Relaxed surfaces of Cs8Li4AlGa3As8 (C2)

Miller indices refer to the conventional cell with roughly a = 17.3 Å, b = 6.3 Å, c = 12.6 Å, beta = 111.4°. A slab's termination, or an adsorbate's site, needn't be the most stable one. Unless it was free, the lattice is the bulk crystal's, which may come from another functional.

A (100) slab (2 Al, 16 As, 16 Cs, 6 Ga and 8 Li atoms), relaxed in r2SCAN+rVV10:
48
Lattice="6.3357 0 0 0 12.6055 0 0 0 30.1378" pbc="T T F"
Cs 4.846 1.576 7.9
Cs 1.489 4.726 7.9
Cs 4.853 7.86 7.862
Cs 1.482 11.047 7.863
As 1.742 1.566 9.507
As 4.593 4.737 9.507
As 1.737 7.898 9.498
As 4.599 11.009 9.498
Li 0 3.151 10.856
Ga 3.167 3.151 10.858
Li 0 6.314 10.854
Ga 3.167 6.328 10.857
Li 0 9.453 10.855
Al 3.168 9.453 10.857
Li 0 12.594 10.855
Ga 3.169 12.579 10.857
As 4.588 1.567 12.214
As 1.747 4.735 12.214
As 4.592 7.899 12.224
As 1.745 11.009 12.223
Cs 1.459 1.576 13.785
Cs 4.875 4.73 13.783
Cs 1.45 7.856 13.813
Cs 4.887 11.047 13.815
Cs 4.618 1.597 16.324
Cs 1.72 11.011 16.323
Cs 1.707 4.723 16.355
Cs 4.627 7.877 16.353
As 1.424 1.554 17.914
As 4.915 4.718 17.924
As 1.42 7.886 17.924
As 4.913 11.05 17.915
Al 0.001 -0.001 19.281
Li 3.168 0 19.282
Ga 0 3.125 19.281
Li 3.168 3.139 19.284
Ga 0 6.302 19.28
Li 3.167 6.302 19.282
Ga 0.001 9.479 19.281
Li 3.168 9.465 19.283
As 4.905 1.555 20.64
As 1.425 4.716 20.631
As 4.91 7.887 20.63
As 1.431 11.049 20.64
Cs 4.657 4.727 22.238
Cs 1.678 7.877 22.238
Cs 1.686 1.593 22.276
Cs 4.65 11.011 22.275

A (001) slab (1 Al, 8 As, 8 Cs, 3 Ga and 4 Li atoms), relaxed in r2SCAN+rVV10 with the first 10 atoms held:
24
Lattice="6.3357 0 0 -3.1679 8.6565 0 0 0 27.151" pbc="T T F"
Cs 4.625 4.352 11.674
Ga -0.001 1.14 12.136
Li 3.168 1.144 12.13
Cs 1.45 6.586 12.527
As -1.737 7.983 13.118
As 4.905 1.809 14.088
Cs 1.72 3.231 14.607
Li 3.17 0 15.051
Al 6.335 0 15.051
Cs -1.448 5.425 15.494
Cs 1.67 5.295 7.607
As 4.804 3.949 8.031
Li 3.314 2.277 9.276
Ga -0.307 2.42 9.28
Cs -1.463 7.658 9.327
As 4.934 0.405 10.145
As 1.425 2.911 10.964
As 1.737 6.89 16.187
As 1.411 0.755 17.008
Cs 4.627 2.139 17.914
Ga 3.475 7.395 17.856
Li -0.15 7.53 17.886
As -1.653 5.871 19.128
Cs 1.486 4.529 19.519

A (100) slab (3 Al, 24 As, 24 Cs, 9 Ga and 12 Li atoms), relaxed in r2SCAN+rVV10 with the first 24 atoms held:
72
Lattice="6.3357 0 0 0 12.6055 0 0 0 38.1998" pbc="T T F"
Cs 4.618 1.596 16.252
Cs 1.709 4.722 16.277
Cs 4.625 7.876 16.276
Cs 1.72 11.015 16.252
As 1.431 1.555 17.768
As 4.907 4.72 17.772
As 1.428 7.887 17.771
As 4.905 11.05 17.766
Li 3.17 0 19.1
Al 6.335 0 19.1
Li 3.168 3.137 19.101
Ga 6.335 3.13 19.1
Ga 0.001 6.303 19.1
Li 3.166 6.303 19.1
Li 3.168 9.468 19.098
Ga 6.335 9.476 19.099
As 4.905 1.555 20.434
As 1.428 4.718 20.429
As 4.907 7.886 20.428
As 1.431 11.05 20.431
Cs 1.72 1.59 21.948
Cs 4.625 4.73 21.924
Cs 1.709 7.884 21.922
Cs 4.618 11.009 21.948
Cs 4.846 1.576 7.803
Cs 1.49 4.725 7.803
Cs 4.854 7.86 7.766
Cs 1.482 11.048 7.766
As 1.742 1.566 9.41
As 4.594 4.736 9.41
As 1.738 7.898 9.4
As 4.599 11.01 9.4
Li 0 3.151 10.758
Ga 3.168 3.151 10.76
Li 0.001 6.313 10.755
Ga 3.167 6.327 10.759
Li 0.001 9.454 10.756
Al 3.168 9.454 10.759
Li 0 12.594 10.757
Ga 3.169 12.58 10.76
As 4.588 1.567 12.118
As 1.748 4.735 12.118
As 4.592 7.898 12.126
As 1.745 11.01 12.126
Cs 1.459 1.576 13.683
Cs 4.877 4.729 13.681
Cs 1.449 7.858 13.711
Cs 4.888 11.047 13.712
Cs 4.888 1.559 24.487
Cs 1.449 4.748 24.489
Cs 4.877 7.876 24.519
Cs 1.459 11.029 24.517
As 1.745 1.596 26.074
As 4.592 4.707 26.074
As 1.748 7.871 26.082
As 4.588 11.038 26.082
Li 0 0.011 27.443
Ga 3.169 0.025 27.44
Li 0.001 3.152 27.444
Al 3.168 3.152 27.441
Li 0.001 6.292 27.444
Ga 3.167 6.278 27.441
Li 0 9.454 27.442
Ga 3.168 9.455 27.44
As 4.599 1.596 28.8
As 1.738 4.708 28.8
As 4.594 7.87 28.79
As 1.742 11.039 28.789
Cs 1.482 1.558 30.434
Cs 4.854 4.745 30.434
Cs 1.49 7.88 30.397
Cs 4.846 11.029 30.397
